Relaxed crystal structures

Ga4AlN5 (I-4), relaxed in r2SCAN+rVV10:
{"group": "I-4", "cell": {"a": 7.056, "c": 4.464}, "sites": [["Al", "2a", 0, 0, 0], ["Ga", "8g", 0.2011, 0.3994, -0.0003], ["N", "2c", 0, 0.5, 0.25], ["N", "8g", 0.8045, 0.0972, 0.2432]]}

LiZn2AlO4 (Pmn21), relaxed in r2SCAN+rVV10:
{"group": "Pmn2_1", "cell": {"a": 6.341, "b": 5.405, "c": 5.046}, "sites": [["Zn", "4b", 0.2479, 0.3287, 0.995], ["Li", "2a", 0.5, 0.8362, 0.9923], ["Al", "2a", 0, 0.8309, -0.0033], ["O", "4b", 0.2302, 0.6772, 0.8854], ["O", "2a", 0, 0.1392, 0.8824], ["O", "2a", 0.5, 0.174, 0.8468]]}

Ga4AlN5 (P-4m2), relaxed in r2SCAN+rVV10:
{"group": "P-4m2", "cell": {"a": 3.158, "c": 22.295}, "sites": [["Al", "2g", 0, 0.5, 0.0475], ["Ga", "2g", 0, 0.5, 0.8543], ["Ga", "2g", 0, 0.5, 0.247], ["Ga", "2g", 0, 0.5, 0.6518], ["Ga", "2g", 0, 0.5, 0.4494], ["N", "1a", 0, 0, 0], ["N", "2f", 0.5, 0.5, 0.0946], ["N", "2e", 0, 0, 0.1964], ["N", "2f", 0.5, 0.5, 0.2976], ["N", "2e", 0, 0, 0.3988], ["N", "1c", 0.5, 0.5, 0.5]]}

LaAlN2 (I-42d), relaxed in r2SCAN+rVV10:
{"group": "I-42d", "cell": {"a": 5.565, "c": 7.214}, "sites": [["Al", "4a", 0, 0, 0], ["La", "4b", 0, 0, 0.5], ["N", "8d", 0.1702, 0.25, 0.125]]}

Ga4AlN5 (Cmc21), relaxed in r2SCAN+rVV10:
{"group": "Cmc2_1", "cell": {"a": 15.807, "b": 5.473, "c": 5.138}, "sites": [["Al", "4a", 0, 0.3355, 0.002], ["Ga", "8b", 0.1992, 0.3326, 0.0031], ["Ga", "8b", 0.4013, 0.3328, 0.0027], ["N", "4a", 0, 0.3422, 0.3711], ["N", "8b", 0.1999, 0.332, 0.3815], ["N", "8b", 0.4029, 0.3303, 0.383]]}

InGa5Al2N8 (I-4m2), relaxed in r2SCAN+rVV10:
{"group": "I-4m2", "cell": {"a": 6.396, "c": 9.038}, "sites": [["In", "2a", 0, 0, 0], ["Ga", "2b", 0, 0, 0.5], ["Al", "4f", 0, 0.5, -0.0009], ["Ga", "8h", 0.2508, 0.7508, 0.25], ["N", "8i", 0.27, 0, 0.1295], ["N", "8i", 0.2555, 0, 0.6225]]}

Ga4AlN5 (I-4m2), relaxed in r2SCAN+rVV10:
{"group": "I-4m2", "cell": {"a": 3.158, "c": 22.291}, "sites": [["Al", "2a", 0, 0, 0], ["Ga", "4e", 0, 0, 0.1994], ["Ga", "4e", 0, 0, 0.4019], ["N", "4f", 0, 0.5, 0.0469], ["N", "4f", 0, 0.5, 0.8512], ["N", "2c", 0, 0.5, 0.25]]}
